Relaxed crystal structures

KAlMo2O8 (P-3m1), relaxed in r2SCAN:
{"group": "P-3m1", "cell": {"a": 5.555, "c": 7.023}, "sites": [["K", "1a", 0, 0, 0], ["Al", "1b", 0, 0, 0.5], ["Mo", "2d", "1/3", "2/3", 0.2618], ["O", "2d", "1/3", "2/3", 0.0166], ["O", "6i", 0.1579, 0.8421, 0.3409]]}

KScMo2O8 (P-3m1), relaxed in r2SCAN:
{"group": "P-3m1", "cell": {"a": 5.793, "c": 7.168}, "sites": [["K", "1a", 0, 0, 0], ["Sc", "1b", 0, 0, 0.5], ["Mo", "2d", "1/3", "2/3", 0.244], ["O", "2d", "1/3", "2/3", 0.004], ["O", "6i", 0.1652, 0.8348, 0.3231]]}

KInMo2O8 (P-3m1), no spin, relaxed in r2SCAN:
{"group": "P-3m1", "cell": {"a": 5.835, "c": 7.219}, "sites": [["K", "1a", 0, 0, 0], ["In", "1b", 0, 0, 0.5], ["Mo", "2d", "1/3", "2/3", 0.241], ["O", "2d", "1/3", "2/3", 0.0029], ["O", "6i", 0.1662, 0.8338, 0.3184]]}

CsBiMo2O8 (P-3m1), relaxed in r2SCAN:
{"group": "P-3m1", "cell": {"a": 6.073, "c": 8.281}, "sites": [["Cs", "1a", 0, 0, 0], ["Bi", "1b", 0, 0, 0.5], ["Mo", "2d", "1/3", "2/3", 0.2567], ["O", "2d", "1/3", "2/3", 0.0489], ["O", "6i", 0.1725, 0.8275, 0.3248]]}

BaMgMo2O8 (P-3m1), relaxed in r2SCAN:
{"group": "P-3m1", "cell": {"a": 5.716, "c": 7.138}, "sites": [["Ba", "1a", 0, 0, 0], ["Mg", "1b", 0, 0, 0.5], ["Mo", "2d", "1/3", "2/3", 0.247], ["O", "2d", "1/3", "2/3", 0.0017], ["O", "6i", 0.1626, 0.8374, 0.3199]]}

NaAlMo2O8 (P-3m1), relaxed in r2SCAN:
{"group": "P-3m1", "cell": {"a": 5.548, "c": 6.255}, "sites": [["Na", "1a", 0, 0, 0], ["Al", "1b", 0, 0, 0.5], ["Mo", "2d", "1/3", "2/3", 0.2323], ["O", "2d", "1/3", "2/3", -0.0423], ["O", "6i", 0.1571, 0.8429, 0.3196]]}

LiAlMo2O8 (P-3m1), relaxed in r2SCAN:
{"group": "P-3m1", "cell": {"a": 5.576, "c": 5.629}, "sites": [["Li", "1a", 0, 0, 0], ["Al", "1b", 0, 0, 0.5], ["Mo", "2d", "1/3", "2/3", 0.2089], ["O", "2d", "1/3", "2/3", -0.0937], ["O", "6i", 0.1556, 0.8444, 0.2978]]}

NaScMo2O8 (P-3m1), relaxed in r2SCAN:
{"group": "P-3m1", "cell": {"a": 5.774, "c": 6.434}, "sites": [["Na", "1a", 0, 0, 0], ["Sc", "1b", 0, 0, 0.5], ["Mo", "2d", "1/3", "2/3", 0.2133], ["O", "2d", "1/3", "2/3", -0.053], ["O", "6i", 0.1637, 0.8363, 0.2991]]}

CaMgMo2O8 (P-3m1), relaxed in r2SCAN:
{"group": "P-3m1", "cell": {"a": 5.715, "c": 6.303}, "sites": [["Ca", "1a", 0, 0, 0], ["Mg", "1b", 0, 0, 0.5], ["Mo", "2d", "1/3", "2/3", 0.2117], ["O", "2d", "1/3", "2/3", -0.0618], ["O", "6i", 0.1607, 0.8393, 0.291]]}

LiScMo2O8 (P-3m1), relaxed in r2SCAN:
{"group": "P-3m1", "cell": {"a": 5.781, "c": 5.823}, "sites": [["Li", "1a", 0, 0, 0], ["Sc", "1b", 0, 0, 0.5], ["Mo", "2d", "1/3", "2/3", 0.1864], ["O", "2d", "1/3", "2/3", -0.1058], ["O", "6i", 0.1619, 0.8381, 0.2743]]}

AgScMo2O8 (P-3m1), relaxed in r2SCAN:
{"group": "P-3m1", "cell": {"a": 5.807, "c": 6.401}, "sites": [["Ag", "1a", 0, 0, 0], ["Sc", "1b", 0, 0, 0.5], ["Mo", "2d", "1/3", "2/3", 0.2128], ["O", "2d", "1/3", "2/3", -0.0546], ["O", "6i", 0.1648, 0.8352, 0.3014]]}
